Relaxed structures: F-43m AlP(110) on Fm-3m LiH(100)

3 cells of AlP(110) on 8 of LiH(100), with [001] along [011]; the film is strained by +3.3% and −2.6% in the plane and −0.7% along its normal. The learned potential PET-MAD placed the film on the substrate, for up to three pairs of terminations. DFT then relaxed up to 6 Å on each side of the interface, with the rest of the substrate held and the rest of the film rigid, and the same atoms of each slab alone.

The interface (30 Al, 72 H, 72 Li and 30 P atoms), relaxed in r2SCAN+rVV10:
204
Lattice="5.6441 0 0 0 11.2882 0 0 0 50.4" pbc="T T F"
H 1.411 1.412 7.226
H 4.234 1.412 7.226
H 1.411 4.234 7.226
H 4.234 4.234 7.226
H 1.411 7.056 7.226
H 4.234 7.056 7.226
H 1.411 9.878 7.226
H 4.234 9.878 7.226
Li 2.821 2.821 7.289
Li 5.643 2.821 7.289
Li 2.821 5.643 7.289
Li 5.643 5.643 7.289
Li 2.821 8.465 7.289
Li 5.643 8.465 7.289
Li 2.821 11.287 7.289
Li 5.643 11.287 7.289
H 0.001 0.001 9.213
H 2.823 0.001 9.213
Li 1.409 1.412 9.209
Li 4.231 1.412 9.209
H 0.001 2.823 9.213
H 2.823 2.823 9.213
Li 1.409 4.234 9.209
Li 4.231 4.234 9.209
H 0.001 5.645 9.213
H 2.823 5.645 9.213
Li 1.409 7.056 9.209
Li 4.231 7.056 9.209
H 0.001 8.467 9.213
H 2.823 8.467 9.213
Li 1.409 9.878 9.209
Li 4.231 9.878 9.209
Li 0 0 11.191
Li 2.822 0 11.191
H 1.411 1.411 11.191
H 4.233 1.411 11.191
Li 0 2.822 11.191
Li 2.822 2.822 11.191
H 1.411 4.233 11.191
H 4.233 4.233 11.191
Li 0 5.644 11.191
Li 2.822 5.644 11.191
H 1.411 7.055 11.191
H 4.233 7.055 11.191
Li 0 8.466 11.191
Li 2.822 8.466 11.191
H 1.411 9.877 11.191
H 4.233 9.877 11.191
H 0 0 13.187
H 2.822 0 13.187
Li 1.411 1.411 13.187
Li 4.233 1.411 13.187
H 0 2.822 13.187
H 2.822 2.822 13.187
Li 1.411 4.233 13.187
Li 4.233 4.233 13.187
H 0 5.644 13.187
H 2.822 5.644 13.187
Li 1.411 7.055 13.187
Li 4.233 7.055 13.187
H 0 8.466 13.187
H 2.822 8.466 13.187
Li 1.411 9.877 13.187
Li 4.233 9.877 13.187
Li 0 0 15.182
Li 2.822 0 15.182
H 1.411 1.411 15.182
H 4.233 1.411 15.182
Li 0 2.822 15.182
Li 2.822 2.822 15.182
H 1.411 4.233 15.182
H 4.233 4.233 15.182
Li 0 5.644 15.182
Li 2.822 5.644 15.182
H 1.411 7.055 15.182
H 4.233 7.055 15.182
Li 0 8.466 15.182
Li 2.822 8.466 15.182
H 1.411 9.877 15.182
H 4.233 9.877 15.182
H 0 0 17.178
H 2.822 0 17.178
Li 1.411 1.411 17.178
Li 4.233 1.411 17.178
H 0 2.822 17.178
H 2.822 2.822 17.178
Li 1.411 4.233 17.178
Li 4.233 4.233 17.178
H 0 5.644 17.178
H 2.822 5.644 17.178
Li 1.411 7.055 17.178
Li 4.233 7.055 17.178
H 0 8.466 17.178
H 2.822 8.466 17.178
Li 1.411 9.877 17.178
Li 4.233 9.877 17.178
H 1.408 1.423 19.137
Li 5.63 2.831 19.15
Li 5.625 5.632 19.146
H 1.399 7.037 19.144
H 1.41 9.875 19.142
H 4.219 9.875 19.147
Li 5.633 -0.001 19.16
H 4.245 1.422 19.154
Li 2.863 2.826 19.165
H 1.394 4.233 19.169
H 4.262 4.23 19.171
Li 2.859 5.636 19.168
H 4.241 7.04 19.157
Li 2.818 8.472 19.158
Li 5.63 8.461 19.165
Li 2.824 11.28 19.157
Li 1.437 1.422 20.992
Li 1.422 7.033 21.008
H 0.012 0.025 21.107
H 2.808 2.822 21.096
Li 1.474 4.233 21.068
H 2.808 5.632 21.087
H 0.003 8.426 21.119
H 2.768 8.42 21.143
Li 4.247 9.877 21.113
H 2.781 0.052 21.15
Li 4.222 1.407 21.228
Li 4.199 7.053 21.23
Li 1.345 9.878 21.175
H 0.123 2.803 21.312
Li 4.156 4.215 21.344
H 0.1 5.649 21.354
H 4.128 9.878 22.932
H 1.372 9.886 23.006
H 4.288 1.321 23.092
H 4.188 7.142 23.097
Li 2.837 8.611 23.096
Li 2.878 11.201 23.143
H 4.372 4.156 23.216
Li 5.507 2.732 23.258
Li 5.381 5.673 23.29
Li 5.469 11.094 23.396
Li 5.422 8.644 23.465
Li 3.398 2.704 24.326
H 2.16 0.91 24.517
Li 3.303 6.122 24.503
H 2.177 4.348 24.579
H 2.217 7.757 24.598
P 5.636 9.967 25.729
P 5.527 2.445 25.802
P 5.536 6.211 25.8
Al 1.317 0.601 25.957
Al 1.242 4.319 26.003
Al 1.322 8.064 25.996
Al 4.292 9.974 27.679
P 2.842 0.559 27.755
Al 4.243 2.451 27.764
P 2.808 4.326 27.778
Al 4.248 6.196 27.771
P 2.852 8.093 27.779
Al 1.433 0.551 29.675
P 0.001 2.438 29.68
Al 1.419 4.323 29.697
P 0.004 6.21 29.683
Al 1.43 8.101 29.684
P 5.633 9.97 29.657
P 2.826 0.562 31.599
Al 4.251 2.442 31.599
P 2.826 4.324 31.599
Al 4.251 6.205 31.599
P 2.826 8.087 31.599
Al 4.251 9.968 31.599
Al 1.429 0.561 33.518
P 0.004 2.443 33.518
Al 1.429 4.324 33.518
P 0.004 6.206 33.518
Al 1.429 8.086 33.518
P 0.004 9.968 33.518
P 2.826 0.562 35.438
Al 4.251 2.442 35.438
P 2.826 4.324 35.438
Al 4.251 6.205 35.438
P 2.826 8.087 35.438
Al 4.251 9.968 35.438
Al 1.429 0.561 37.357
P 0.004 2.443 37.357
Al 1.429 4.324 37.357
P 0.004 6.206 37.357
Al 1.429 8.086 37.357
P 0.004 9.968 37.357
Al 4.238 2.445 39.249
Al 4.238 6.208 39.249
Al 4.238 9.97 39.249
P 2.804 0.564 39.289
P 2.804 4.326 39.289
P 2.804 8.089 39.289
P 0.006 2.442 41.175
P 0.006 6.205 41.175
P 0.006 9.968 41.175
Al 1.429 0.56 41.266
Al 1.429 4.323 41.266
Al 1.429 8.085 41.266
Al 3.837 2.442 42.642
Al 3.837 6.205 42.642
Al 3.837 9.967 42.642
P 2.69 0.559 43.266
P 2.69 4.321 43.266
P 2.69 8.084 43.266

The strained slab of F-43m AlP(110) alone (30 Al and 30 P atoms), relaxed in r2SCAN+rVV10:
60
Lattice="5.6441 0 0 0 11.2882 0 0 0 30.72" pbc="T T F"
P 5.515 2.43 6.57
P 5.517 6.193 6.571
P 5.515 9.956 6.571
Al 1.018 0.551 7.193
Al 1.018 4.313 7.194
Al 1.018 8.076 7.194
Al 4.257 2.43 8.571
Al 4.257 6.194 8.572
Al 4.257 9.956 8.572
P 2.83 0.55 8.661
P 2.831 4.312 8.661
P 2.831 8.075 8.661
Al 1.42 0.553 10.589
P 5.629 2.434 10.551
Al 1.421 4.316 10.589
P 5.629 6.197 10.551
Al 1.421 8.079 10.59
P 5.629 9.96 10.551
P 2.829 0.551 12.483
Al 4.255 2.432 12.483
P 2.829 4.314 12.483
Al 4.255 6.195 12.483
P 2.829 8.077 12.483
Al 4.255 9.957 12.483
Al 1.432 0.551 14.403
P 0.007 2.433 14.403
Al 1.432 4.313 14.403
P 0.007 6.195 14.403
Al 1.432 8.076 14.403
P 0.007 9.958 14.403
P 2.829 0.551 16.322
Al 4.255 2.432 16.322
P 2.829 4.314 16.322
Al 4.255 6.195 16.322
P 2.829 8.077 16.322
Al 4.255 9.957 16.322
Al 1.432 0.551 18.241
P 0.007 2.433 18.241
Al 1.432 4.313 18.241
P 0.007 6.195 18.241
Al 1.432 8.076 18.241
P 0.007 9.958 18.241
Al 4.241 2.434 20.133
Al 4.241 6.197 20.133
Al 4.241 9.96 20.133
P 2.807 0.553 20.173
P 2.807 4.316 20.173
P 2.807 8.079 20.173
Al 1.433 0.549 22.15
P 0.009 2.432 22.06
Al 1.433 4.312 22.15
P 0.009 6.194 22.06
Al 1.433 8.075 22.15
P 0.009 9.957 22.06
Al 3.84 2.431 23.526
Al 3.84 6.194 23.526
Al 3.84 9.957 23.526
P 2.693 0.548 24.15
P 2.693 4.311 24.15
P 2.693 8.074 24.15
